Relaxed structures from a DFT study of an adatom of W on free-standing monolayer WS2 (2H) under 2% biaxial compression

They can include metastable forms and reference structures, such as a clean host or a free molecule. Learned potentials proposed many of the starting structures, and made any amorphous part.

A slab (S72W37, charge -1, net moment 1 μB), relaxed in r2SCAN+rVV10:
109
Lattice="18.6395 0 0 -9.3197 16.1423 0 0 0 19" pbc="T T F"
S 3.093 1.784 7.317
S 6.195 1.792 7.289
S 9.315 1.792 7.272
S 12.433 1.794 7.279
S 15.532 1.794 7.296
S -1.547 4.47 7.29
S 1.547 4.459 7.303
S 4.651 4.468 7.288
S 7.759 4.479 7.273
S 10.87 4.481 7.267
S 13.98 4.477 7.273
S -3.103 7.173 7.263
S 0.003 7.163 7.275
S 3.106 7.169 7.273
S 6.211 7.17 7.273
S 9.316 7.173 7.268
S 12.424 7.173 7.264
S -4.659 9.867 7.264
S -1.55 9.866 7.264
S 1.558 9.865 7.269
S 4.664 9.868 7.272
S 7.771 9.869 7.28
S 10.868 9.868 7.275
S -6.221 12.566 7.289
S -3.114 12.562 7.275
S 0.004 12.557 7.268
S 3.124 12.563 7.28
S 6.233 12.572 7.297
S 9.321 12.553 7.298
S -4.683 15.25 7.302
S -1.558 15.245 7.273
S 1.559 15.246 7.272
S 4.684 15.252 7.296
S -0.007 1.753 7.369
S -7.809 15.263 7.379
S 7.816 15.275 7.381
W -4.659 8.071 8.846
W 3.106 0.014 8.913
W 12.424 0.001 8.862
W 15.533 0.046 8.893
W 1.566 2.672 8.909
W 4.652 2.686 8.891
W 7.763 2.689 8.861
W 10.869 2.691 8.855
W 13.977 2.695 8.876
W 17.048 2.684 8.893
W -3.112 5.388 8.855
W -0.002 5.378 8.875
W 3.107 5.385 8.867
W 6.211 5.378 8.861
W 9.317 5.378 8.852
W 12.423 5.381 8.851
W -1.552 8.073 8.85
W 1.554 8.073 8.856
W 4.659 8.072 8.856
W 7.766 8.067 8.856
W 10.872 8.067 8.852
W -6.208 10.754 8.856
W -3.103 10.76 8.85
W 0.003 10.762 8.851
W 3.109 10.763 8.857
W 6.214 10.759 8.863
W 9.322 10.756 8.878
W -4.662 13.45 8.875
W -1.55 13.45 8.855
W 7.808 13.429 8.892
W 10.855 13.419 8.895
W 1.556 13.452 8.856
W 4.673 13.458 8.876
W -3.103 16.138 8.868
W 0.001 16.14 8.855
W 0.015 0.02 9.001
S 9.319 1.792 10.441
S 12.414 1.796 10.447
S 7.768 4.484 10.442
S 10.87 4.485 10.437
S 13.972 4.498 10.445
S -3.108 7.183 10.435
S -0.002 7.183 10.443
S 3.106 7.183 10.445
S 6.212 7.173 10.441
S 9.32 7.17 10.437
S 12.428 7.174 10.433
S 10.882 9.85 10.446
S -4.652 9.858 10.435
S -1.55 9.865 10.436
S 1.553 9.867 10.439
S 4.657 9.862 10.443
S 7.763 9.852 10.449
S -3.098 12.547 10.443
S 0.003 12.552 10.439
S 3.108 12.555 10.445
S -1.544 15.239 10.445
S 1.551 15.243 10.443
S 3.109 1.793 10.511
S 6.221 1.789 10.456
S 15.514 1.808 10.498
S -1.576 4.508 10.455
S 1.563 4.503 10.461
S 4.661 4.492 10.456
S -6.201 12.523 10.458
S 6.218 12.538 10.457
S 9.325 12.532 10.498
S -4.634 15.24 10.465
S 4.646 15.256 10.457
S -0.031 1.98 10.69
S -7.616 15.128 10.688
S 7.648 15.18 10.689
W 0.039 0.028 11.737

A slab (S72W37, charge -1, net moment 3 μB), relaxed in HSE06:
109
Lattice="18.5744 0 0 -9.2872 16.0859 0 0 0 19" pbc="T T F"
S 6.165 1.787 7.316
S 9.275 1.785 7.287
S 12.385 1.784 7.285
S 15.48 1.786 7.301
S 1.547 4.433 7.33
S 4.63 4.445 7.316
S -1.538 4.458 7.287
S 7.724 4.459 7.288
S 10.825 4.461 7.27
S 13.928 4.458 7.268
S 0.009 7.138 7.278
S 3.097 7.139 7.29
S 6.184 7.14 7.286
S 9.276 7.143 7.27
S 12.377 7.146 7.255
S -3.091 7.15 7.254
S -4.64 9.834 7.254
S -1.54 9.835 7.262
S 1.557 9.832 7.276
S 4.649 9.834 7.284
S 7.737 9.833 7.284
S 10.825 9.832 7.268
S -6.195 12.525 7.287
S -3.101 12.525 7.279
S 0.006 12.519 7.276
S 3.114 12.522 7.289
S 6.214 12.531 7.307
S 9.287 12.512 7.3
S -4.675 15.209 7.331
S -1.556 15.198 7.29
S 1.554 15.195 7.285
S 4.672 15.201 7.308
S 0.003 1.753 7.387
S 3.069 1.772 7.369
S -7.768 15.211 7.387
S 7.795 15.224 7.377
W 12.377 5.362 8.841
W 15.47 5.373 8.842
W -4.644 8.043 8.83
W -1.547 8.047 8.841
W 10.833 8.037 8.841
W -3.092 10.723 8.841
W 0.004 10.726 8.85
W 12.388 10.711 8.842
W 12.385 0.001 8.869
W 15.486 0.039 8.897
W 4.634 2.675 8.919
W 7.734 2.678 8.876
W 10.83 2.681 8.858
W 13.925 2.686 8.87
W 16.987 2.692 8.892
W -0.004 5.365 8.88
W 3.095 5.367 8.887
W 6.187 5.358 8.876
W 9.282 5.359 8.854
W 1.548 8.047 8.86
W 4.643 8.045 8.865
W 7.737 8.038 8.858
W 3.1 10.727 8.862
W 6.194 10.725 8.869
W 9.288 10.715 8.87
W -4.644 13.4 8.88
W -1.544 13.403 8.86
W 1.553 13.406 8.862
W 4.656 13.412 8.881
W 7.777 13.391 8.898
W 10.825 13.365 8.892
W -3.092 16.082 8.888
W 0.002 16.084 8.866
W 0.031 0.017 8.999
W 1.541 2.677 8.955
W -6.198 16.081 8.955
S 9.291 1.786 10.446
S 12.373 1.793 10.444
S -1.582 4.507 10.447
S 7.745 4.471 10.448
S 10.836 4.473 10.43
S 13.921 4.486 10.429
S 9.292 7.147 10.43
S -3.102 7.16 10.417
S -0.009 7.166 10.439
S 6.192 7.153 10.445
S 12.385 7.15 10.415
S -4.637 9.819 10.417
S -1.548 9.83 10.423
S 1.546 9.836 10.437
S 4.643 9.832 10.445
S 7.74 9.818 10.444
S 10.845 9.813 10.429
S -6.175 12.462 10.447
S -3.086 12.495 10.439
S 0.004 12.506 10.437
S 3.097 12.512 10.446
S 1.55 15.19 10.446
S 3.096 1.787 10.537
S 6.204 1.782 10.474
S 15.453 1.808 10.486
S 1.548 4.51 10.482
S 4.646 4.481 10.474
S 3.094 7.167 10.451
S 6.199 12.503 10.459
S 9.293 12.478 10.486
S -4.607 15.171 10.483
S -1.534 15.182 10.451
S 4.641 15.202 10.459
S 7.7 15.169 10.612
S -0.069 2.031 10.697
S -7.565 15.011 10.695
W 0.128 0.076 11.746

A slab (S72W37, charge -1, net moment 5 μB), relaxed in HSE06:
109
Lattice="18.5744 0 0 -9.2872 16.0859 0 0 0 19" pbc="T T F"
S 3.079 1.785 7.219
S 6.178 1.79 7.186
S 9.281 1.789 7.168
S 12.383 1.789 7.166
S 15.469 1.793 7.161
S 1.545 4.446 7.206
S -1.542 4.452 7.182
S 4.636 4.461 7.192
S 7.732 4.47 7.175
S 10.83 4.471 7.164
S 13.93 4.467 7.166
S -3.093 7.149 7.164
S 0.004 7.137 7.18
S 3.095 7.143 7.185
S 6.188 7.151 7.181
S 9.282 7.155 7.175
S 12.379 7.154 7.167
S -4.647 9.833 7.171
S -1.546 9.829 7.169
S 1.552 9.828 7.175
S 4.649 9.835 7.185
S 7.742 9.841 7.191
S 10.826 9.841 7.185
S -6.203 12.52 7.196
S -3.103 12.516 7.177
S 0.002 12.511 7.17
S 3.109 12.515 7.18
S 6.21 12.525 7.206
S 9.281 12.526 7.217
S -4.658 15.199 7.197
S -1.552 15.194 7.172
S 1.55 15.191 7.165
S 4.662 15.196 7.182
S 0.009 1.744 7.253
S -7.762 15.206 7.26
S 7.782 15.206 7.253
W 9.29 0 8.747
W 12.38 0.002 8.746
W 10.832 2.684 8.744
W 9.285 5.363 8.75
W 12.379 5.363 8.744
W 15.475 5.364 8.745
W -4.642 8.041 8.746
W -1.549 8.042 8.749
W 1.549 13.407 8.75
W 3.107 0.005 8.802
W 6.197 0 8.763
W 15.485 0.046 8.754
W 1.549 2.68 8.816
W 4.643 2.681 8.78
W 7.738 2.682 8.754
W 13.927 2.684 8.752
W 16.99 2.654 8.754
W -0.001 5.354 8.77
W 3.095 5.363 8.773
W 6.19 5.364 8.762
W 1.546 8.043 8.759
W 4.642 8.044 8.762
W 7.737 8.044 8.761
W 10.834 8.044 8.754
W -6.188 10.719 8.762
W -3.094 10.723 8.75
W 0.001 10.724 8.75
W 3.095 10.726 8.759
W 6.191 10.725 8.773
W 9.287 10.725 8.78
W -4.642 13.404 8.77
W -1.546 13.404 8.751
W 4.65 13.41 8.769
W 7.743 13.404 8.816
W 10.836 13.391 8.8
W -9.278 16.081 8.869
S 6.203 1.788 10.346
S 9.291 1.788 10.327
S 12.376 1.79 10.326
S -1.567 4.459 10.331
S 7.743 4.469 10.334
S 10.835 4.469 10.326
S 13.926 4.473 10.326
S -3.097 7.147 10.328
S 9.289 7.146 10.334
S 12.385 7.146 10.327
S -0.007 7.151 10.337
S 3.093 7.156 10.344
S 6.191 7.15 10.341
S -4.636 9.821 10.332
S -1.546 9.829 10.329
S 1.544 9.833 10.337
S 4.637 9.83 10.344
S 10.841 9.82 10.345
S -3.085 12.505 10.336
S 0.002 12.511 10.329
S 3.091 12.517 10.337
S -1.536 15.19 10.333
S 1.55 15.194 10.329
S 4.643 15.214 10.331
S 3.109 1.792 10.387
S 15.46 1.799 10.367
S 1.548 4.492 10.367
S 4.649 4.475 10.352
S 7.737 9.823 10.351
S -6.17 12.487 10.358
S 6.172 12.5 10.367
S 9.291 12.497 10.387
S -4.612 15.185 10.359
S -0.001 1.88 10.526
S -7.636 15.13 10.465
S 7.664 15.147 10.528
W -9.27 16.079 11.839

A slab (S72W37, charge -1, net moment 1 μB), relaxed in HSE06:
109
Lattice="18.5744 0 0 -9.2872 16.0859 0 0 0 19" pbc="T T F"
S 3.078 1.777 7.332
S 6.169 1.787 7.296
S 9.28 1.787 7.273
S 12.39 1.789 7.28
S 15.479 1.788 7.302
S 1.541 4.44 7.312
S 4.632 4.45 7.296
S -1.541 4.452 7.295
S 7.729 4.463 7.274
S 10.831 4.465 7.266
S 13.932 4.46 7.275
S -3.092 7.147 7.262
S 0.004 7.136 7.277
S 3.095 7.142 7.276
S 6.188 7.144 7.274
S 9.283 7.148 7.267
S 12.38 7.148 7.262
S -4.644 9.834 7.263
S -1.545 9.832 7.263
S 1.554 9.831 7.268
S 4.65 9.835 7.273
S 7.745 9.836 7.282
S 10.829 9.836 7.276
S -6.202 12.526 7.296
S -3.105 12.52 7.277
S 0.004 12.515 7.267
S 3.115 12.522 7.28
S 6.215 12.532 7.301
S 9.289 12.512 7.305
S -4.671 15.2 7.312
S -1.556 15.195 7.276
S 1.554 15.195 7.272
S 4.672 15.201 7.3
S -0.005 1.738 7.39
S -7.785 15.213 7.393
S 7.798 15.226 7.395
W 9.284 5.36 8.847
W 12.379 5.363 8.845
W -4.643 8.043 8.839
W -1.547 8.045 8.845
W 10.834 8.039 8.845
W -3.092 10.723 8.845
W 0.003 10.725 8.845
W 3.093 0.016 8.922
W 9.288 -0.002 8.851
W 12.381 0.001 8.858
W 15.479 0.049 8.895
W 1.56 2.668 8.921
W 4.635 2.676 8.897
W 7.735 2.68 8.859
W 10.83 2.682 8.85
W 13.927 2.686 8.874
W 16.985 2.677 8.896
W -3.101 5.37 8.851
W -0.003 5.36 8.876
W 3.095 5.367 8.869
W 6.188 5.359 8.859
W 1.548 8.046 8.852
W 4.643 8.044 8.852
W 7.738 8.039 8.851
W -6.187 10.715 8.852
W 3.099 10.726 8.851
W 6.192 10.722 8.86
W 9.29 10.719 8.876
W -4.646 13.403 8.876
W -1.545 13.404 8.851
W 1.552 13.406 8.851
W 4.657 13.413 8.874
W 7.782 13.382 8.896
W 10.813 13.372 8.898
W -3.092 16.083 8.869
W 0.02 0.013 9.025
S 9.287 1.786 10.432
S 12.369 1.79 10.439
S 7.741 4.469 10.434
S 10.832 4.471 10.426
S 13.921 4.485 10.436
S 9.288 7.145 10.427
S 12.384 7.149 10.422
S -3.098 7.159 10.425
S -0.003 7.162 10.435
S 3.095 7.162 10.438
S 6.19 7.15 10.433
S -4.635 9.822 10.425
S -1.544 9.832 10.424
S 1.548 9.835 10.429
S 4.641 9.829 10.434
S 7.735 9.817 10.441
S 10.845 9.814 10.437
S -3.085 12.502 10.435
S 0.004 12.508 10.428
S 3.096 12.511 10.435
S -1.537 15.185 10.437
S 1.545 15.19 10.433
S 3.098 1.789 10.515
S 6.203 1.784 10.454
S 15.457 1.803 10.495
S -1.573 4.495 10.45
S 1.556 4.495 10.462
S 4.646 4.48 10.454
S -6.179 12.477 10.452
S 6.194 12.494 10.451
S 9.291 12.486 10.496
S -4.615 15.186 10.463
S 4.629 15.204 10.45
S -0.033 1.981 10.69
S -7.584 15.068 10.691
S 7.619 15.125 10.692
W 0.046 0.027 11.738

A slab (S72W37, charge -1, net moment 1 μB), relaxed in HSE06:
109
Lattice="18.5744 0 0 -9.2872 16.0859 0 0 0 19" pbc="T T F"
S 3.082 1.779 7.325
S 6.175 1.788 7.295
S 9.283 1.788 7.278
S 12.39 1.79 7.285
S 15.478 1.79 7.302
S 1.543 4.444 7.309
S -1.541 4.455 7.295
S 4.636 4.453 7.295
S 7.733 4.464 7.279
S 10.833 4.466 7.273
S 13.932 4.462 7.279
S -3.091 7.149 7.268
S 0.004 7.139 7.28
S 3.096 7.145 7.278
S 6.19 7.145 7.278
S 9.285 7.148 7.273
S 12.382 7.149 7.268
S -4.641 9.834 7.268
S -1.543 9.833 7.269
S 1.554 9.832 7.273
S 4.649 9.835 7.277
S 7.745 9.835 7.285
S 10.831 9.834 7.279
S -6.199 12.524 7.295
S -3.102 12.52 7.28
S 0.005 12.515 7.273
S 3.115 12.522 7.285
S 6.213 12.53 7.301
S 9.289 12.509 7.302
S -4.667 15.199 7.309
S -1.551 15.194 7.278
S 1.555 15.195 7.277
S 4.671 15.201 7.301
S -0.005 1.739 7.385
S -7.783 15.212 7.385
S 7.798 15.226 7.392
W -4.641 8.044 8.846
W -1.546 8.046 8.85
W -3.091 10.724 8.85
W 3.094 0.018 8.914
W 9.289 -0.001 8.856
W 12.383 0.002 8.862
W 15.48 0.049 8.893
W 1.563 2.67 8.914
W 4.638 2.677 8.894
W 7.737 2.681 8.862
W 10.832 2.683 8.857
W 13.929 2.687 8.878
W 16.987 2.678 8.894
W -3.099 5.371 8.855
W -0.001 5.361 8.876
W 3.097 5.367 8.869
W 6.19 5.36 8.862
W 9.286 5.361 8.853
W 12.38 5.364 8.852
W 1.55 8.046 8.856
W 4.644 8.045 8.856
W 7.74 8.04 8.857
W 10.836 8.04 8.852
W -6.186 10.716 8.855
W 0.004 10.726 8.851
W 3.1 10.727 8.856
W 6.193 10.722 8.862
W 9.291 10.719 8.878
W -4.645 13.404 8.875
W -1.544 13.404 8.855
W 1.553 13.407 8.856
W 4.658 13.413 8.876
W 7.783 13.382 8.893
W 10.814 13.372 8.894
W -3.09 16.084 8.868
W 0.023 0.013 9.019
S 9.288 1.786 10.437
S 12.372 1.79 10.444
S 7.742 4.469 10.439
S 10.834 4.471 10.433
S 13.924 4.484 10.441
S 9.289 7.146 10.433
S -3.096 7.159 10.43
S -0.001 7.16 10.438
S 3.097 7.16 10.44
S 6.191 7.15 10.437
S 12.386 7.151 10.428
S -4.635 9.825 10.43
S -1.544 9.832 10.43
S 1.549 9.835 10.434
S 4.643 9.83 10.438
S 7.736 9.819 10.444
S 10.846 9.816 10.44
S -3.087 12.505 10.438
S 0.005 12.51 10.434
S 3.098 12.513 10.44
S -1.537 15.187 10.44
S 1.547 15.191 10.438
S 3.099 1.789 10.508
S 6.202 1.784 10.453
S 15.461 1.803 10.494
S -1.569 4.493 10.451
S 1.558 4.492 10.46
S 4.646 4.479 10.453
S -6.18 12.48 10.45
S 6.198 12.495 10.452
S 9.292 12.488 10.494
S -4.617 15.189 10.46
S 4.633 15.205 10.452
S -0.028 1.981 10.684
S -7.584 15.071 10.683
S 7.619 15.123 10.689
W 0.047 0.026 11.732

A slab (S72W37, charge -2, net moment 4 μB), relaxed in r2SCAN+rVV10:
109
Lattice="18.6395 0 0 -9.3197 16.1423 0 0 0 19" pbc="T T F"
S 6.193 1.793 7.225
S 9.312 1.791 7.202
S 12.43 1.791 7.202
S 15.53 1.79 7.208
S -1.547 4.463 7.214
S 1.549 4.453 7.241
S 4.649 4.467 7.226
S 7.756 4.479 7.205
S 10.867 4.48 7.192
S 13.98 4.475 7.196
S -3.104 7.172 7.188
S 0.005 7.161 7.204
S 3.105 7.165 7.211
S 6.207 7.17 7.205
S 9.313 7.173 7.194
S 12.422 7.173 7.188
S -4.661 9.868 7.189
S -1.55 9.865 7.193
S 1.558 9.864 7.2
S 4.663 9.869 7.205
S 7.767 9.871 7.208
S 10.864 9.87 7.199
S -6.229 12.57 7.217
S -3.115 12.564 7.203
S 0.003 12.557 7.198
S 3.123 12.562 7.209
S 6.236 12.576 7.228
S 9.316 12.557 7.218
S -1.562 15.247 7.208
S 1.558 15.244 7.201
S -4.687 15.255 7.24
S 4.687 15.251 7.223
S 0.006 1.745 7.295
S 3.085 1.78 7.265
S -7.803 15.273 7.298
S 7.821 15.276 7.291
W 12.426 0 8.788
W 15.548 0.04 8.815
W 4.653 2.686 8.826
W 7.765 2.688 8.794
W 10.869 2.691 8.782
W 13.977 2.69 8.793
W 17.052 2.668 8.803
W -0.003 5.375 8.805
W 3.105 5.381 8.808
W 6.21 5.38 8.795
W 9.317 5.379 8.78
W 12.422 5.379 8.774
W 15.527 5.385 8.778
W -4.661 8.07 8.77
W -1.553 8.071 8.777
W 1.551 8.073 8.789
W 4.659 8.073 8.79
W 7.765 8.068 8.785
W 10.87 8.068 8.776
W -3.106 10.76 8.777
W 0.002 10.762 8.781
W 3.107 10.763 8.789
W 6.213 10.762 8.793
W 9.319 10.759 8.799
W 12.428 10.754 8.781
W -4.664 13.45 8.805
W -1.552 13.447 8.787
W 10.843 13.436 8.81
W 1.556 13.45 8.786
W 4.674 13.46 8.805
W 7.808 13.45 8.822
W -3.105 16.14 8.806
W 0.002 16.14 8.787
W 0.009 0.004 8.93
W 1.549 2.683 8.863
W -6.217 16.14 8.863
S 3.112 1.796 10.448
S 6.223 1.793 10.393
S 9.323 1.792 10.372
S 12.42 1.796 10.371
S 15.516 1.807 10.421
S -1.576 4.491 10.375
S 1.553 4.514 10.409
S 4.664 4.491 10.394
S 7.77 4.485 10.373
S 10.872 4.486 10.363
S 13.972 4.491 10.365
S -3.111 7.178 10.36
S -0.008 7.181 10.373
S 3.105 7.186 10.379
S 6.214 7.176 10.375
S 9.322 7.171 10.365
S 12.426 7.172 10.358
S -4.656 9.857 10.361
S -1.554 9.863 10.362
S 1.551 9.868 10.372
S 4.658 9.867 10.376
S 7.766 9.857 10.376
S 10.877 9.853 10.369
S -6.212 12.53 10.379
S -3.102 12.544 10.373
S 6.222 12.549 10.387
S 9.324 12.535 10.426
S 0.003 12.551 10.371
S 3.109 12.557 10.376
S -4.629 15.228 10.409
S -1.542 15.238 10.376
S 1.555 15.243 10.372
S 4.658 15.258 10.382
S -0.02 1.925 10.59
S -7.643 15.16 10.597
S 7.681 15.207 10.645
W 0.034 0.016 11.812

A slab (S72W37, charge -2, net moment 2 μB), relaxed in r2SCAN+rVV10:
109
Lattice="18.6395 0 0 -9.3197 16.1423 0 0 0 19" pbc="T T F"
S 3.106 1.792 7.246
S 6.204 1.794 7.233
S 9.32 1.793 7.223
S 12.436 1.794 7.233
S 15.535 1.791 7.247
S 4.657 4.475 7.232
S 7.766 4.483 7.222
S 10.875 4.483 7.223
S 13.983 4.474 7.233
S -3.104 7.17 7.224
S 0 7.155 7.233
S 3.104 7.17 7.224
S 6.214 7.175 7.223
S 9.32 7.177 7.222
S 12.426 7.174 7.224
S -4.662 9.868 7.223
S -1.553 9.861 7.222
S 1.553 9.861 7.222
S 4.662 9.868 7.223
S 7.772 9.875 7.233
S 10.867 9.875 7.233
S -6.231 12.574 7.245
S -3.118 12.56 7.229
S 0 12.553 7.221
S 3.117 12.56 7.229
S 6.231 12.573 7.245
S 9.32 12.559 7.247
S -4.68 15.25 7.244
S -1.558 15.244 7.224
S 1.558 15.244 7.224
S 4.681 15.25 7.245
S 0 1.743 7.316
S -1.547 4.455 7.253
S 1.547 4.456 7.252
S -7.817 15.284 7.329
S 7.817 15.283 7.328
W 3.111 0.034 8.848
W 15.529 0.033 8.85
W 17.053 2.65 8.844
W 1.587 2.65 8.843
W 4.659 2.689 8.83
W 7.768 2.691 8.809
W 10.872 2.691 8.809
W 13.982 2.688 8.831
W 0 5.365 8.83
W 3.111 5.383 8.813
W 6.215 5.381 8.809
W 9.32 5.382 8.806
W 12.425 5.381 8.809
W 15.529 5.383 8.814
W -4.659 8.072 8.807
W -1.552 8.069 8.81
W 1.552 8.069 8.81
W 4.659 8.072 8.807
W 7.767 8.071 8.809
W 10.872 8.071 8.809
W -6.21 10.761 8.813
W -3.105 10.76 8.808
W 0 10.759 8.807
W 3.105 10.76 8.808
W 6.21 10.761 8.813
W 9.32 10.765 8.83
W -1.553 13.449 8.808
W 1.553 13.448 8.808
W 7.799 13.442 8.839
W 10.84 13.442 8.839
W -4.668 13.456 8.825
W 4.668 13.456 8.825
W -3.104 16.14 8.814
W 0 16.14 8.806
W 3.104 16.14 8.814
W -0.002 0.024 8.971
S 6.222 1.793 10.401
S 9.32 1.791 10.392
S 12.417 1.793 10.402
S -1.571 4.484 10.405
S 1.571 4.484 10.405
S 4.666 4.491 10.402
S 7.769 4.485 10.392
S 10.871 4.485 10.392
S 13.974 4.491 10.402
S -3.107 7.178 10.395
S 0 7.172 10.398
S 3.107 7.178 10.395
S 6.213 7.175 10.392
S 9.32 7.173 10.392
S 12.426 7.175 10.392
S -4.656 9.863 10.395
S -1.552 9.864 10.393
S 1.552 9.864 10.393
S 4.656 9.863 10.395
S 7.762 9.86 10.401
S 10.878 9.86 10.401
S -6.215 12.544 10.406
S 6.215 12.544 10.407
S -3.105 12.553 10.396
S 0 12.551 10.393
S 3.105 12.552 10.396
S -4.643 15.248 10.411
S -1.549 15.241 10.393
S 1.549 15.241 10.394
S 4.642 15.248 10.412
S 3.122 1.796 10.46
S 15.519 1.795 10.46
S 9.32 12.547 10.451
S 0.001 1.937 10.685
S -7.642 15.193 10.651
S 7.641 15.191 10.652
W -0.002 0.013 11.779

A slab (S72W37, charge -2, net moment 4 μB), relaxed in HSE06:
109
Lattice="18.5744 0 0 -9.2872 16.0859 0 0 0 19" pbc="T T F"
S 6.176 1.787 7.216
S 9.284 1.786 7.197
S 12.39 1.787 7.198
S 15.474 1.786 7.199
S -1.541 4.447 7.209
S 1.546 4.444 7.229
S 4.637 4.454 7.215
S 7.734 4.464 7.199
S 10.834 4.466 7.189
S 13.934 4.461 7.193
S -3.091 7.148 7.185
S 0.005 7.137 7.199
S 3.096 7.142 7.202
S 6.189 7.146 7.196
S 9.285 7.148 7.188
S 12.383 7.148 7.185
S -4.642 9.834 7.184
S -1.544 9.832 7.189
S 1.553 9.831 7.192
S 4.647 9.834 7.193
S 7.743 9.835 7.197
S 10.831 9.836 7.192
S -6.206 12.527 7.208
S -3.103 12.521 7.199
S 0.004 12.514 7.193
S 3.112 12.52 7.2
S 6.213 12.531 7.212
S 9.284 12.507 7.199
S -4.665 15.202 7.229
S -1.553 15.195 7.202
S 1.554 15.193 7.194
S 4.672 15.2 7.212
S 0.011 1.74 7.287
S 3.078 1.777 7.253
S -7.774 15.225 7.286
S 7.796 15.224 7.278
W 3.099 0.003 8.845
W 6.195 -0.001 8.793
W 12.385 0.001 8.776
W 15.497 0.043 8.797
W 1.553 2.681 8.846
W 4.64 2.678 8.81
W 7.74 2.68 8.782
W 10.835 2.682 8.773
W 13.932 2.682 8.785
W 16.994 2.653 8.786
W -3.097 5.367 8.77
W 0 5.357 8.792
W 3.097 5.364 8.793
W 6.191 5.362 8.781
W 9.288 5.362 8.77
W 12.382 5.362 8.767
W -4.641 8.044 8.763
W -1.547 8.043 8.768
W 1.548 8.046 8.776
W 4.645 8.046 8.775
W 7.741 8.041 8.772
W 10.835 8.041 8.767
W -6.188 10.719 8.769
W -3.094 10.724 8.768
W 0.003 10.725 8.77
W 3.099 10.727 8.774
W 6.194 10.725 8.775
W 9.289 10.723 8.784
W -4.647 13.407 8.792
W -1.545 13.402 8.776
W 1.552 13.405 8.774
W 4.66 13.414 8.788
W 7.786 13.398 8.797
W 10.795 13.39 8.785
W 0.004 16.084 8.776
W 0.008 0.004 8.918
S 10.837 4.471 10.35
S 9.291 7.149 10.349
S 12.385 7.15 10.344
S -3.096 7.153 10.348
S -4.64 9.827 10.348
S -1.547 9.83 10.347
S 3.105 1.791 10.424
S 6.203 1.788 10.375
S 9.292 1.786 10.356
S 12.38 1.788 10.357
S 15.469 1.797 10.406
S -1.564 4.466 10.356
S 1.552 4.5 10.39
S 4.65 4.477 10.374
S 7.745 4.471 10.356
S 13.929 4.476 10.352
S -0.004 7.156 10.357
S 3.098 7.161 10.36
S 6.194 7.153 10.355
S 1.549 9.835 10.354
S 4.645 9.835 10.355
S 7.74 9.826 10.356
S 10.841 9.824 10.352
S -6.201 12.497 10.356
S -3.092 12.503 10.356
S 0.005 12.509 10.354
S 3.103 12.515 10.356
S 6.206 12.507 10.36
S 9.292 12.496 10.405
S -4.614 15.179 10.39
S -1.536 15.187 10.36
S 1.553 15.19 10.356
S 4.648 15.206 10.36
S 0.011 1.905 10.569
S -7.633 15.141 10.566
S 7.652 15.14 10.648
W 0.02 0.01 11.816

A slab (S72W37), relaxed in r2SCAN+rVV10:
109
Lattice="18.6395 0 0 -9.3197 16.1423 0 0 0 19" pbc="T T F"
S 0.005 1.845 6.835
S 15.529 1.844 6.835
S -7.703 15.191 6.792
S 4.597 15.191 6.793
S 7.767 15.274 6.801
S 3.113 1.815 6.874
S 6.218 1.807 6.892
S 9.315 1.807 6.892
S 12.421 1.815 6.874
S -1.553 4.494 6.919
S 1.565 4.483 6.924
S 4.665 4.506 6.92
S 7.767 4.507 6.922
S 10.869 4.505 6.92
S 13.969 4.483 6.924
S -3.111 7.164 6.935
S 0.004 7.164 6.935
S 3.116 7.181 6.939
S 6.218 7.194 6.942
S 9.315 7.194 6.942
S 12.417 7.18 6.938
S -4.663 9.848 6.923
S -1.553 9.843 6.92
S 1.557 9.848 6.923
S 4.678 9.876 6.934
S 7.766 9.882 6.941
S 10.855 9.875 6.933
S -6.207 12.528 6.888
S -3.101 12.532 6.892
S -0.005 12.532 6.892
S 3.101 12.528 6.889
S 6.256 12.584 6.921
S 9.277 12.585 6.92
S -4.635 15.235 6.867
S -1.553 15.239 6.881
S 1.529 15.235 6.867
W 0.062 0.01 8.33
W 15.472 0.009 8.332
W -6.201 16.139 8.428
W 3.095 16.139 8.428
W 6.218 -0.001 8.464
W 9.316 -0.001 8.464
W 1.554 2.66 8.472
W 4.663 2.693 8.481
W 7.767 2.697 8.485
W 10.871 2.693 8.481
W 13.98 2.659 8.472
W 17.087 2.673 8.465
W 0.003 5.365 8.513
W 3.111 5.38 8.516
W 6.215 5.391 8.515
W 9.318 5.391 8.515
W 12.422 5.379 8.515
W 15.531 5.364 8.513
W -1.553 8.058 8.516
W 1.555 8.065 8.519
W 4.665 8.086 8.526
W 7.767 8.091 8.53
W 10.868 8.085 8.525
W 13.978 8.065 8.519
W -6.214 10.762 8.501
W -3.106 10.753 8.497
W 0 10.753 8.497
W 3.107 10.762 8.502
W 6.224 10.798 8.515
W 9.309 10.798 8.515
W -4.654 13.446 8.463
W -1.553 13.446 8.472
W 1.548 13.446 8.464
W -7.764 13.453 8.452
W 4.658 13.453 8.452
W 7.767 13.596 8.508
S 3.114 1.765 10.046
S 12.42 1.765 10.046
S -7.77 15.249 9.994
S -4.667 15.247 10.037
S 1.56 15.247 10.037
S 4.663 15.249 9.994
S -0.05 1.728 10.109
S 15.585 1.727 10.109
S 6.214 1.785 10.06
S 9.32 1.785 10.06
S 1.556 4.445 10.083
S 13.977 4.445 10.083
S -1.553 4.454 10.081
S 4.663 4.471 10.09
S 7.767 4.478 10.091
S 10.87 4.471 10.089
S -3.108 7.159 10.101
S 0.001 7.159 10.101
S 3.11 7.174 10.105
S 6.214 7.183 10.11
S 9.319 7.183 10.11
S 12.423 7.174 10.105
S -4.66 9.87 10.091
S -1.553 9.864 10.088
S 1.553 9.87 10.091
S 4.666 9.897 10.099
S 7.767 9.903 10.109
S 10.867 9.897 10.099
S -6.215 12.573 10.056
S -3.107 12.561 10.063
S 0.001 12.562 10.063
S 3.109 12.573 10.056
S 6.232 12.645 10.071
S 9.302 12.645 10.07
S -1.553 15.244 10.051
W 7.768 15.956 10.37
S 7.77 14.849 12.208
